Relaxed point defects in Ga4SiO8 (C2/m)

Each is one defect in a periodic cell, named by the atoms that it adds and removes. Nearby atoms may have rearranged, and its site needn't be the most stable one. Unless it was free, the lattice is the bulk crystal's, which may come from another functional.

One interstitial Cu atom (CuGa24O48Si6, charge +1), loosely relaxed in r2SCAN:
79
Lattice="-6.1473 7.3555 0.0017 5.4975 2.9422 -7.5138 -6.7971 0 -7.5104" pbc="T T T"
O -2.41 4.437 -14.489
O -0.718 2.929 -13.428
Ga -3.332 4.43 -12.89
Ga -3.36 7.366 -12.883
O -4.401 5.896 -12.753
O -4.406 8.849 -12.844
Ga -0.14 4.407 -12.31
Ga -6.299 5.891 -12.313
Ga -6.287 8.841 -12.33
O -2.085 4.42 -11.495
O -2.068 7.363 -11.532
O -8.209 8.829 -11.434
O 0.079 2.954 -10.983
O -6.085 7.369 -11.009
O -6.063 4.419 -10.935
Ga -1.867 5.883 -10.165
Ga -1.857 2.953 -10.121
Ga -8.006 7.361 -10.105
O -3.766 8.855 -9.879
O -3.753 2.94 -9.665
O -3.776 5.884 -9.716
Ga -4.825 7.362 -9.698
Ga 1.333 2.971 -9.601
O -9.884 7.348 -9.596
Ga -4.8 1.468 -9.53
Ga -4.821 4.407 -9.531
O -7.558 2.949 -9.014
O -1.4 4.425 -9.019
O -7.378 5.913 -9.013
O -1.464 7.359 -9.02
O -7.498 8.832 -9.007
O -5.791 1.443 -7.974
O 0.424 3.005 -7.991
O 0.363 5.92 -7.982
O -5.503 7.626 -7.99
O -5.765 4.359 -7.945
Si -0.584 1.521 -7.481
Si -6.826 2.916 -7.466
Si 5.447 2.986 -7.501
Si -0.669 4.424 -7.469
Si -0.704 7.328 -7.477
Cu -3.703 8.243 -7.511
Si -6.862 5.772 -7.403
O -1.686 2.935 -6.967
O -1.749 5.866 -6.954
O -7.756 7.31 -6.981
O -7.894 4.419 -6.947
O -1.899 8.752 -6.95
O -5.991 5.884 -5.951
O 0.101 1.497 -5.904
O -6.11 2.93 -5.911
O 0.06 4.427 -5.916
O -0.007 7.371 -5.921
Ga -2.667 2.923 -5.404
Ga -2.669 5.865 -5.352
Ga -8.803 7.354 -5.444
O -3.741 1.453 -5.321
O 2.419 2.958 -5.186
O -3.717 4.392 -5.215
Ga -2.674 8.838 -5.234
O -3.713 7.338 -5.089
Ga 0.516 2.963 -4.76
Ga -5.607 4.4 -4.79
Ga -5.635 7.362 -4.769
O -1.428 2.948 -3.994
O -7.556 7.367 -4.036
O -1.429 5.887 -3.946
O 0.731 1.469 -3.403
O -5.407 2.952 -3.432
O -5.422 5.88 -3.41
Ga -7.344 5.893 -2.681
Ga -1.223 1.485 -2.648
Ga -1.192 4.423 -2.627
O -3.115 1.499 -2.236
O -3.085 4.447 -2.116
Ga -4.153 2.972 -2.035
Ga -4.178 5.895 -1.999
O -6.986 7.354 -1.497
O -5.207 5.903 -0.453

One interstitial Cu atom (CuGa24O48Si6, charge +3), loosely relaxed in r2SCAN:
79
Lattice="-6.1473 7.3555 0.0017 5.4975 2.9422 -7.5138 -6.7971 0 -7.5104" pbc="T T T"
O -2.596 4.598 -14.528
O -0.767 2.978 -13.457
O -4.402 5.81 -13.18
Ga -3.316 7.369 -12.971
Ga -3.253 4.358 -12.758
O -4.384 8.827 -12.834
Ga -6.343 5.869 -12.34
Ga -6.26 8.821 -12.337
O -2.029 4.399 -11.462
O -2.113 7.313 -11.534
O -8.184 8.817 -11.545
O 0.16 2.955 -11.006
O -6.009 4.411 -11.016
O -5.998 7.319 -11.043
Ga -1.854 5.872 -10.156
Ga -8.01 7.347 -10.195
Ga -1.826 2.913 -10.146
O -3.734 5.872 -9.767
O -3.728 2.936 -9.714
O -9.888 7.357 -9.717
O -3.71 8.792 -9.712
Ga 1.366 2.89 -9.577
Ga -4.795 4.405 -9.577
Ga -4.805 7.339 -9.594
Ga -4.785 1.471 -9.54
O 2.459 4.442 -9.381
O -7.53 2.956 -9.074
O -1.305 4.408 -9.052
O -7.508 5.881 -9.095
O -1.171 7.302 -9.076
O -7.468 8.798 -9.081
O -5.83 1.453 -7.987
O 0.437 2.871 -7.987
O -5.744 4.415 -8.003
O 0.679 5.584 -8.008
O -5.732 7.327 -8.003
Si -6.809 3.033 -7.531
Si -0.619 4.296 -7.503
Cu 2.435 5.097 -7.522
Si -6.815 5.911 -7.524
Si -6.781 8.773 -7.502
Si -0.769 7.454 -7.438
O -1.703 2.91 -7.032
O -7.877 4.446 -7.04
O -1.622 5.909 -7.045
O -7.863 7.355 -7.026
O -1.765 8.791 -7.019
O -6.146 2.924 -5.97
O 0.125 7.353 -6.011
O 0.054 1.45 -5.93
O 0.049 4.37 -5.939
O -6.124 5.883 -5.948
Ga -2.653 2.925 -5.458
Ga -2.662 5.862 -5.488
Ga -8.796 7.344 -5.439
Ga -2.675 8.798 -5.398
O -3.714 1.458 -5.26
O 2.438 2.937 -5.316
O -3.719 4.395 -5.323
O -3.716 7.325 -5.301
Ga -5.592 1.463 -4.864
Ga -5.618 4.417 -4.878
Ga 0.544 2.912 -4.808
Ga -5.593 7.338 -4.833
O -1.429 5.878 -4.059
O -1.449 2.923 -4.007
O -7.598 7.364 -3.995
O -5.418 2.932 -3.557
O 0.773 1.455 -3.454
O -5.416 5.871 -3.482
Ga -1.112 1.462 -2.697
Ga -1.214 4.42 -2.698
Ga -7.333 5.867 -2.7
Ga -4.199 2.964 -2.253
O -3.112 4.4 -2.188
Ga -4.151 5.893 -2.092
O -6.932 7.341 -1.519
O -5.08 5.935 -0.482
Si -6.08 7.294 -0.062

One interstitial Cu atom (CuGa24O48Si6, charge -1), loosely relaxed in r2SCAN:
79
Lattice="-6.1473 7.3555 0.0017 5.4975 2.9422 -7.5138 -6.7971 0 -7.5104" pbc="T T T"
O -0.673 2.995 -13.555
Ga -3.301 4.157 -13.035
Ga -3.286 7.284 -12.907
O -4.346 8.79 -12.865
O -4.256 5.751 -12.739
Ga -6.272 8.817 -12.496
Ga -6.164 5.827 -12.355
O -4.453 2.749 -11.671
O -2.021 4.4 -11.581
O -8.124 8.853 -11.607
O -2.057 7.351 -11.485
O 0.178 2.933 -11.167
O -5.968 7.349 -11.054
O -6.11 4.493 -10.881
Ga -7.927 7.39 -10.266
Ga -1.82 2.931 -10.224
Ga -1.778 5.843 -10.221
Ga -1.802 8.812 -10.082
Ga -4.673 1.674 -9.903
Ga 1.341 2.933 -9.778
O -9.798 7.512 -9.797
O -3.656 5.891 -9.686
O -3.722 8.814 -9.674
Ga -4.717 4.406 -9.613
Ga -4.776 7.329 -9.615
O -3.537 3.037 -9.316
O -1.123 4.327 -9.152
O -7.633 3.05 -9.069
O -7.592 5.956 -9.052
O -7.332 8.827 -9.117
O -1.22 7.282 -8.994
O -5.663 1.712 -8.202
O -5.766 4.508 -8.061
O 0.615 2.869 -8.035
O 0.472 5.742 -7.976
O -5.705 7.306 -8.01
Si -6.545 0.359 -7.671
Si -6.776 3.092 -7.548
Si -0.508 4.238 -7.515
Si -6.799 5.904 -7.518
Si -6.757 8.733 -7.494
Si -0.802 6.933 -7.389
Cu 2.412 2.841 -7.141
O -7.683 1.702 -7.023
O -1.563 2.852 -7.041
O -7.836 4.478 -6.98
O -1.619 5.459 -6.989
O -7.831 7.393 -6.993
O -2.078 7.741 -6.671
O 0.263 7.277 -6.1
O -5.948 3.044 -6.003
O 0.298 4.276 -5.952
O 0.164 1.458 -5.947
O -6.089 5.916 -5.936
Ga -2.659 3.027 -5.525
Ga -2.669 6.111 -5.515
O -3.699 1.519 -5.387
Ga -8.83 7.36 -5.43
Ga -2.793 8.945 -5.391
O -3.661 4.534 -5.328
Ga -5.619 1.523 -4.902
O -3.82 7.411 -4.921
Ga -5.545 4.468 -4.829
Ga 0.484 2.892 -4.659
Ga -5.696 7.351 -4.75
O -1.456 2.991 -4.069
O -1.36 5.937 -4.124
O -7.66 7.332 -3.973
O -5.361 2.971 -3.516
O -5.47 5.883 -3.401
O 0.493 1.362 -3.321
Ga -1.237 4.499 -2.704
Ga -1.283 1.507 -2.601
O -3.159 1.515 -2.257
O -3.147 4.518 -2.236
Ga -4.173 3.025 -2.076
Ga -4.103 6.071 -2.105
O -7.107 7.382 -1.337
O -5.009 6.355 -0.584

One interstitial Cu atom (CuGa24O48Si6, atomic moments summing to 0.7 μB), loosely relaxed in r2SCAN:
79
Lattice="-6.1473 7.3555 0.0017 5.4975 2.9422 -7.5138 -6.7971 0 -7.5104" pbc="T T T"
O -2.261 4.625 -14.509
O -0.714 2.986 -13.511
Ga -3.321 4.282 -12.982
Ga -3.293 7.339 -12.9
O -4.296 5.833 -12.758
O -4.351 8.834 -12.84
Ga -6.275 8.811 -12.474
Ga -6.195 5.843 -12.357
O -2.023 4.422 -11.566
O -8.148 8.832 -11.597
O -2.061 7.364 -11.483
O 0.15 2.933 -11.146
O -5.976 7.353 -11.048
O -6.084 4.456 -10.905
Ga -1.814 2.92 -10.248
Ga -1.786 5.84 -10.208
Ga -7.923 7.379 -10.247
Ga -1.798 8.803 -10.106
Ga 1.308 2.937 -9.755
Ga -4.708 1.546 -9.684
O -3.668 5.889 -9.673
O -9.787 7.445 -9.722
O -3.718 8.829 -9.682
O -3.634 2.999 -9.55
Ga -4.76 4.432 -9.588
Ga -4.776 7.338 -9.609
O -7.609 3.032 -9.051
O -1.17 4.312 -9.139
O -7.544 5.941 -9.055
O -7.35 8.828 -9.11
O -1.22 7.287 -9.01
O -5.695 1.681 -8.093
O 0.62 2.865 -8.007
O -5.759 4.49 -8.023
O 0.447 5.741 -7.98
O -5.694 7.318 -7.999
Si -6.575 0.32 -7.612
Cu 2.795 2.769 -7.503
Si -6.813 3.106 -7.508
Si -0.519 4.236 -7.514
Si -6.79 5.92 -7.501
Si -6.738 8.747 -7.491
Si -0.818 6.935 -7.403
O -1.577 2.848 -7.028
O -7.848 4.494 -6.977
O -1.647 5.473 -6.999
O -7.82 7.39 -6.987
O -2.126 7.759 -6.743
O 0.21 7.294 -6.095
O -6.005 3.033 -5.971
O 0.258 4.313 -5.96
O 0.163 1.454 -5.931
O -6.079 5.918 -5.92
Ga -2.653 3.011 -5.502
Ga -2.676 6.06 -5.504
O -3.707 1.515 -5.37
Ga -8.805 7.38 -5.415
Ga -2.767 8.868 -5.417
O -3.675 4.504 -5.309
Ga -5.616 1.525 -4.874
O -3.79 7.386 -4.887
Ga -5.554 4.463 -4.814
Ga 0.493 2.921 -4.721
O 2.417 2.938 -4.657
Ga -5.661 7.359 -4.746
O -1.438 2.976 -4.055
O -1.362 5.921 -4.11
O -7.6 7.371 -3.959
O -5.362 2.97 -3.5
O -5.461 5.898 -3.383
O 0.622 1.456 -3.327
Ga -1.219 4.488 -2.694
Ga -1.26 1.528 -2.633
O -3.144 1.497 -2.255
O -3.126 4.485 -2.21
Ga -4.166 3.001 -2.063
Ga -4.109 6.007 -2.067
O -7.14 7.382 -1.304
O -5.031 6.35 -0.564

One interstitial Cu atom (CuGa24O48Si6, charge +2, atomic moments summing to 1 μB), loosely relaxed in r2SCAN:
79
Lattice="-6.1473 7.3555 0.0017 5.4975 2.9422 -7.5138 -6.7971 0 -7.5104" pbc="T T T"
O -2.397 4.432 -14.504
O -0.726 2.924 -13.419
Ga -3.322 4.436 -12.907
Ga -3.354 7.359 -12.876
O -4.396 5.892 -12.733
O -4.383 8.849 -12.737
Ga -0.139 4.412 -12.298
Ga -6.296 5.887 -12.322
Ga -6.273 8.843 -12.332
O -2.085 4.411 -11.493
O -2.092 7.38 -11.492
O -8.204 8.826 -11.421
O 0.105 2.933 -10.966
O -6.087 7.374 -11.012
O -6.065 4.428 -10.941
Ga -1.865 5.881 -10.161
Ga -1.861 2.959 -10.108
Ga -8.013 7.358 -10.097
O -3.761 2.948 -9.69
O -3.776 5.892 -9.662
Ga -4.863 7.336 -9.702
O -9.902 7.352 -9.684
Ga 1.326 2.97 -9.563
Ga -4.804 1.477 -9.54
Ga -4.833 4.408 -9.52
O -3.72 8.813 -9.467
O -7.534 2.941 -9.029
O -1.385 4.427 -9.024
O -7.376 5.911 -9.021
O -1.421 7.357 -9.021
O -7.511 8.827 -9.003
O -5.76 1.452 -7.964
O 0.41 2.998 -7.964
O 0.389 5.911 -7.974
O -5.516 7.627 -7.974
O -5.778 4.356 -7.934
Si -6.812 0.063 -7.505
Si -0.624 1.533 -7.473
Si -6.82 2.91 -7.47
Si -0.668 4.425 -7.469
Si -0.664 7.315 -7.482
Cu -3.718 8.166 -7.488
Si -6.903 5.748 -7.399
O -1.712 2.944 -6.975
O -7.925 4.408 -6.955
O -1.734 5.875 -6.979
O -7.789 7.296 -6.986
O -1.91 8.736 -6.968
O 0.052 1.495 -5.902
O -6.133 2.934 -5.899
O 0.042 4.426 -5.91
O -6.034 5.876 -5.948
O 0.006 7.376 -5.919
O -3.745 7.415 -5.519
Ga -2.677 2.94 -5.404
Ga -2.664 5.886 -5.39
Ga -8.811 7.368 -5.437
O -3.748 1.465 -5.314
O 2.416 2.955 -5.259
O -3.716 4.422 -5.222
Ga -2.621 8.884 -5.223
Ga 0.516 2.964 -4.768
Ga -5.603 4.4 -4.792
Ga -5.666 7.361 -4.792
O -1.431 2.944 -3.995
O -1.458 5.915 -3.961
O -7.589 7.345 -4
O 0.762 1.454 -3.448
O -5.404 2.956 -3.434
O -5.382 5.904 -3.448
Ga -1.224 1.485 -2.652
Ga -7.311 5.893 -2.659
Ga -1.196 4.417 -2.641
O -3.112 1.48 -2.226
O -3.078 4.44 -2.118
Ga -4.144 2.962 -2.038
Ga -4.17 5.886 -2.001
O -6.932 7.362 -1.508
O -5.183 5.909 -0.445

One interstitial H atom (Ga24HO48Si6, charge +1), loosely relaxed in r2SCAN:
79
Lattice="-6.1473 7.3555 0.0017 5.4975 2.9422 -7.5138 -6.7971 0 -7.5104" pbc="T T T"
O -2.37 4.407 -14.532
O -0.585 2.938 -13.463
Ga -3.313 4.41 -12.956
Ga -3.309 7.346 -12.955
O -4.372 5.878 -12.812
O -4.349 8.827 -12.812
Ga -6.263 5.88 -12.363
Ga -6.226 8.81 -12.378
O -2.063 7.353 -11.554
O -2.076 4.392 -11.541
O -8.217 8.841 -11.541
O 0.157 2.94 -11.005
O -6.016 4.394 -11.002
O -6.04 7.36 -11.007
Ga -1.668 2.941 -10.28
Ga -1.846 5.889 -10.212
Ga -7.986 7.352 -10.212
O -3.745 5.884 -9.747
O -9.884 7.356 -9.74
O -3.72 8.828 -9.734
Ga -4.85 1.411 -9.574
Ga 1.389 2.945 -9.563
Ga -4.854 4.472 -9.579
Ga -4.793 7.371 -9.604
O -3.696 2.942 -9.396
O -7.501 2.944 -9.076
O -1.387 4.407 -9.088
O -7.501 5.883 -9.084
O -1.37 7.354 -9.083
O -7.53 8.832 -9.087
H -3.282 2.944 -8.5
O -5.739 1.471 -7.987
O 0.38 2.942 -8.019
O -5.74 4.418 -7.991
O 0.397 5.871 -8.025
O -5.742 7.371 -8.024
Si -6.82 2.945 -7.506
Si -0.662 4.432 -7.53
Si -6.814 5.889 -7.511
Si -0.655 7.355 -7.53
Si -6.8 8.808 -7.531
Si -0.661 10.288 -7.507
O -1.796 2.941 -7.065
O -7.867 4.412 -7.023
O -1.719 5.884 -7.03
O -7.864 7.351 -7.031
O -1.716 8.835 -7.023
O 0.038 1.48 -5.964
O -6.096 2.945 -5.956
O 0.037 4.4 -5.965
O -6.091 5.889 -5.961
O 0.055 7.349 -5.971
Ga -2.646 2.945 -5.42
Ga -2.661 5.878 -5.446
Ga -8.789 7.356 -5.436
Ga -2.658 8.822 -5.445
O -3.701 1.47 -5.299
O -3.718 4.409 -5.289
O -3.714 7.353 -5.299
O 2.442 2.937 -5.233
Ga -5.58 1.481 -4.862
Ga 0.538 2.939 -4.85
Ga -5.611 4.417 -4.836
Ga -5.606 7.353 -4.845
O -1.396 2.944 -4.033
O -1.403 5.879 -4.044
O -7.543 7.369 -4.035
O 0.787 1.491 -3.489
O -5.396 2.931 -3.489
O -5.389 5.888 -3.487
Ga -1.199 1.476 -2.68
Ga -1.207 4.413 -2.682
Ga -7.328 5.887 -2.69
O -3.078 1.48 -2.215
O -3.088 4.409 -2.23
Ga -4.15 2.942 -2.089
Ga -4.146 5.874 -2.084
O -6.845 7.362 -1.566
O -5.091 5.879 -0.502

One interstitial H atom (Ga24HO48Si6, charge -1), loosely relaxed in r2SCAN:
79
Lattice="-6.1473 7.3555 0.0017 5.4975 2.9422 -7.5138 -6.7971 0 -7.5104" pbc="T T T"
O -2.396 4.419 -14.527
O -0.555 2.962 -13.522
Ga -3.334 4.41 -12.96
Ga -3.323 7.364 -12.971
O -4.385 8.832 -12.857
O -4.367 5.893 -12.802
Ga -6.269 5.872 -12.381
Ga -6.275 8.832 -12.388
O -2.063 4.412 -11.578
O -2.073 7.339 -11.579
O -8.177 8.825 -11.582
O 0.088 2.934 -11.013
O -6.06 4.418 -11.02
O -6.057 7.35 -11.028
Ga -1.83 2.953 -10.231
Ga -1.856 5.883 -10.208
Ga -7.984 7.338 -10.239
O -3.763 5.826 -9.774
O -3.769 8.797 -9.819
O -3.697 2.9 -9.735
Ga 1.39 2.957 -9.651
O -9.851 7.395 -9.739
Ga -4.814 4.315 -9.646
Ga -4.797 7.312 -9.645
O -1.361 4.419 -9.094
O -7.511 5.877 -9.097
O -1.425 7.358 -9.077
O -7.579 8.82 -9.07
Ga -4.072 1.467 -8.62
O -5.879 1.468 -8.119
O 0.412 2.923 -8.084
O -5.754 4.375 -8.058
O 0.404 5.901 -8.063
O -5.742 7.362 -8.071
Si -6.828 2.924 -7.557
Si -6.757 8.827 -7.563
Si -0.631 4.418 -7.538
Si -6.798 5.873 -7.53
Si -0.665 7.367 -7.539
H -3.486 1.474 -7.227
O -1.678 2.986 -7.027
O -7.849 4.422 -7.015
O -1.69 5.882 -7.025
O -7.834 7.308 -7.023
O -1.711 8.812 -6.993
O 0.07 1.47 -6.03
O -6.054 2.928 -6.006
O 0.131 4.401 -6.004
O -6.031 5.888 -5.997
O 0.104 7.355 -6.008
Ga -2.659 2.936 -5.463
Ga -2.678 5.874 -5.473
Ga -8.814 7.358 -5.461
Ga -2.682 8.817 -5.41
O 2.427 2.938 -5.302
O -3.729 4.403 -5.343
O -3.723 7.341 -5.314
O -3.684 1.471 -5.082
Ga -5.621 4.413 -4.869
Ga -5.62 1.476 -4.847
Ga 0.525 2.902 -4.816
Ga -5.628 7.39 -4.823
O -1.436 2.994 -4.067
O -1.415 5.889 -4.083
O -7.589 7.308 -4.068
O 0.658 1.465 -3.559
O -5.418 2.957 -3.498
O -5.426 5.877 -3.506
Ga -1.092 1.471 -2.719
Ga -1.228 4.418 -2.708
Ga -7.363 5.883 -2.713
O -3.132 4.479 -2.284
O -3.069 1.492 -2.238
Ga -4.126 2.966 -2.126
Ga -4.174 5.983 -2.138
O -0.829 2.967 -1.558
O -6.992 7.331 -1.549
O -5.127 5.922 -0.557
Si -0.04 0.015 -0.043

One interstitial H atom (Ga24HO48Si6, atomic moments summing to 0.8 μB), loosely relaxed in r2SCAN:
79
Lattice="-6.1473 7.3555 0.0017 5.4975 2.9422 -7.5138 -6.7971 0 -7.5104" pbc="T T T"
O -2.396 4.405 -14.524
O -0.607 2.942 -13.475
Ga -3.325 7.346 -12.964
Ga -3.324 4.409 -12.94
O -4.386 5.878 -12.819
O -4.368 8.829 -12.849
Ga -6.281 5.886 -12.353
Ga -6.244 8.824 -12.367
O -2.091 7.341 -11.551
O -2.083 4.387 -11.529
O -8.232 8.849 -11.53
O 0.149 2.942 -11.026
O -6.086 4.436 -11.02
O -6.044 7.352 -11.019
Ga -1.708 2.941 -10.228
Ga -1.869 5.881 -10.206
Ga -8.023 7.361 -10.204
Ga -1.866 8.822 -10.207
O -3.762 5.782 -9.749
O -9.917 7.454 -9.741
O -3.761 8.777 -9.746
Ga -4.793 1.641 -9.594
Ga 1.369 2.92 -9.586
Ga -4.788 4.242 -9.599
Ga -4.799 7.277 -9.621
O -7.588 2.943 -9.071
O -3.355 2.942 -9.076
O -1.231 4.44 -9.115
O -7.542 5.893 -9.083
O -1.377 7.35 -9.086
O -7.386 8.799 -9.11
H -2.798 2.949 -8.107
O -5.789 1.469 -8.019
O 0.426 2.931 -7.994
O -5.777 4.409 -8.018
O 0.444 5.919 -8.004
O -5.702 7.311 -8.007
Si -6.836 2.937 -7.528
Si -0.598 4.467 -7.54
Si -6.805 5.853 -7.531
Si -0.656 7.381 -7.53
Si -6.73 8.759 -7.545
O -1.816 2.961 -7.107
O -7.849 7.357 -7.052
O -7.886 4.41 -7.027
O -1.704 5.885 -7.048
O -1.727 8.825 -7.021
O 0.019 1.483 -5.965
O -6.121 2.94 -5.963
O 0.028 4.399 -5.967
O -6.119 5.879 -5.955
O 0.045 7.364 -5.966
Ga -2.672 5.884 -5.475
Ga -8.803 7.356 -5.474
O -3.719 1.473 -5.357
Ga -2.666 2.95 -5.438
Ga -2.667 8.821 -5.438
O 2.42 2.934 -5.261
O -3.735 4.416 -5.342
O -3.735 7.354 -5.328
Ga -5.597 1.477 -4.865
Ga 0.524 2.94 -4.814
Ga -5.623 4.412 -4.843
Ga -5.629 7.349 -4.838
O -1.448 5.902 -4.054
O -1.442 2.947 -4.049
O -7.595 7.348 -4.046
O 0.711 1.444 -3.51
O -5.389 2.947 -3.513
O -5.409 5.885 -3.491
Ga -1.214 1.469 -2.691
Ga -1.215 4.423 -2.692
O -3.12 4.459 -2.261
O -3.116 1.476 -2.248
Ga -4.152 2.967 -2.102
Ga -4.152 5.958 -2.097
O -6.922 7.349 -1.561
O -5.111 5.904 -0.518
Si -0.026 0.012 -0.016

One interstitial F atom (FGa24O48Si6, charge -1), loosely relaxed in r2SCAN:
79
Lattice="-6.1473 7.3555 0.0017 5.4975 2.9422 -7.5138 -6.7971 0 -7.5104" pbc="T T T"
Si -1.308 2.952 -15.008
O -2.289 4.419 -14.472
O -0.575 2.932 -13.449
Ga -3.327 4.417 -12.961
Ga -3.308 7.359 -12.932
O -4.37 5.896 -12.784
O -4.372 8.821 -12.763
Ga -0.104 4.408 -12.293
Ga -6.271 5.893 -12.348
Ga -6.271 8.838 -12.303
O -2.083 4.417 -11.54
O -2.063 7.364 -11.539
O -8.22 8.815 -11.527
O -6.044 4.424 -10.992
O -6.059 7.361 -10.972
O 0.088 2.942 -10.925
Ga -1.828 2.939 -10.177
Ga -1.829 5.889 -10.175
Ga -8.009 7.34 -10.173
Ga -1.857 8.842 -10.18
O -3.754 2.935 -9.766
O -3.759 5.909 -9.75
O -9.913 7.314 -9.747
O -3.751 8.883 -9.721
Ga -4.791 1.453 -9.601
Ga -4.788 4.42 -9.602
Ga -4.792 7.401 -9.585
Ga 1.459 3.078 -9.475
O -7.551 2.917 -9.05
O -1.464 4.414 -9.028
O -7.526 5.87 -9.047
O -1.487 7.383 -9.031
O -7.641 8.797 -9.023
F 2.192 4.42 -8.088
O -5.735 1.459 -8.021
O 0.28 2.885 -8.05
O -5.745 4.384 -8.026
O 0.277 5.955 -8.037
O -5.764 7.365 -8.025
Si -0.681 1.469 -7.516
Si -6.78 2.925 -7.497
Si -0.724 4.409 -7.486
Si -6.8 5.877 -7.491
Si -0.695 7.36 -7.508
O -1.748 2.958 -6.96
O -7.843 4.41 -6.986
O -1.768 5.87 -6.964
O -7.847 7.308 -6.975
O -1.731 8.848 -6.99
O 0.069 1.465 -5.968
O 0.086 4.427 -5.98
O -6.012 5.855 -5.968
O -6.054 2.943 -5.936
O 0.039 7.369 -5.944
O -3.766 1.456 -5.494
Ga -2.689 2.911 -5.374
Ga -2.687 5.869 -5.383
Ga -8.828 7.362 -5.407
Ga -2.664 8.829 -5.411
O 2.426 2.942 -5.27
O -3.72 7.357 -5.257
O -3.717 4.395 -5.174
Ga 0.528 2.948 -4.854
Ga -5.619 4.388 -4.777
Ga -5.619 7.342 -4.839
O -1.35 2.976 -4.067
O -7.506 7.314 -4.079
O -1.414 5.876 -4.011
O 0.747 1.464 -3.482
O -5.407 2.935 -3.398
O -5.405 5.871 -3.447
O -3.127 1.481 -2.901
Ga -1.202 1.472 -2.717
Ga -1.182 4.4 -2.662
O -3.074 4.368 -2.154
Ga -4.152 5.828 -2.06
Ga -4.032 2.819 -1.943
O -6.921 7.382 -1.539
O -5.133 5.888 -0.505

One interstitial F atom (FGa24O48Si6, charge +1), loosely relaxed in r2SCAN:
79
Lattice="-6.1473 7.3555 0.0017 5.4975 2.9422 -7.5138 -6.7971 0 -7.5104" pbc="T T T"
O -2.391 4.405 -14.499
O -0.599 2.941 -13.472
Ga -3.32 4.413 -12.908
Ga -3.312 7.348 -12.929
O -4.374 5.884 -12.782
O -4.386 8.811 -12.776
Ga -0.136 4.419 -12.363
Ga -6.289 8.817 -12.351
Ga -6.26 5.883 -12.327
O -2.066 4.414 -11.508
O -2.057 7.348 -11.539
O -8.207 8.813 -11.504
O 0.078 2.943 -11.03
O -6.06 4.414 -10.973
O -6.048 7.347 -10.971
Ga -1.866 2.939 -10.181
Ga -1.84 5.884 -10.184
Ga -7.974 7.348 -10.174
Ga 1.459 2.936 -9.855
O -3.735 8.782 -9.777
O -3.731 5.863 -9.707
O -9.871 7.367 -9.706
Ga -4.803 1.47 -9.578
O -3.719 2.931 -9.629
Ga -4.797 4.397 -9.589
Ga -4.804 7.326 -9.564
O -7.554 2.937 -9.058
O -1.302 4.385 -9.039
O -7.561 5.874 -9.042
O -1.417 7.353 -9.039
O -7.426 8.852 -9.039
O 0.558 2.957 -8.134
O -5.782 1.464 -8.015
O -5.761 4.394 -8.014
O 0.364 5.937 -7.993
O -5.777 7.289 -7.992
Si -6.83 2.924 -7.506
Si 5.459 2.957 -7.509
Si -6.792 5.805 -7.512
Si -0.658 7.414 -7.508
F 1.86 2.992 -7.406
Si -0.749 4.556 -7.448
Si -6.89 8.673 -7.446
O -1.643 2.933 -7.016
O -7.873 4.395 -7.001
O -1.771 5.879 -6.975
O -7.911 7.347 -6.987
O -1.733 8.841 -6.987
O 0.116 1.467 -5.993
O -6.097 2.938 -5.956
O 0.106 4.411 -5.988
O -6.106 5.871 -5.942
O 0.03 7.353 -5.943
Ga -2.658 2.932 -5.448
Ga -2.698 5.879 -5.376
Ga -8.846 7.341 -5.408
Ga -2.662 8.822 -5.395
O -3.729 1.471 -5.29
O -3.729 4.392 -5.296
O -3.727 7.358 -5.265
O 2.471 2.937 -5.047
Ga 0.53 2.94 -4.816
Ga -5.621 4.4 -4.82
Ga -5.615 7.343 -4.824
O -1.395 2.943 -4.06
O -1.411 5.873 -4.027
O -7.57 7.355 -4.036
O 0.737 1.458 -3.466
O -5.409 2.936 -3.464
O -5.39 5.882 -3.463
Ga -1.181 1.475 -2.682
Ga -1.211 4.409 -2.673
Ga -7.325 5.872 -2.676
O -3.088 1.509 -2.29
O -3.106 4.411 -2.229
Ga -4.172 2.952 -2.057
Ga -4.134 5.895 -2.06
O -6.917 7.351 -1.546
O -5.12 5.893 -0.5
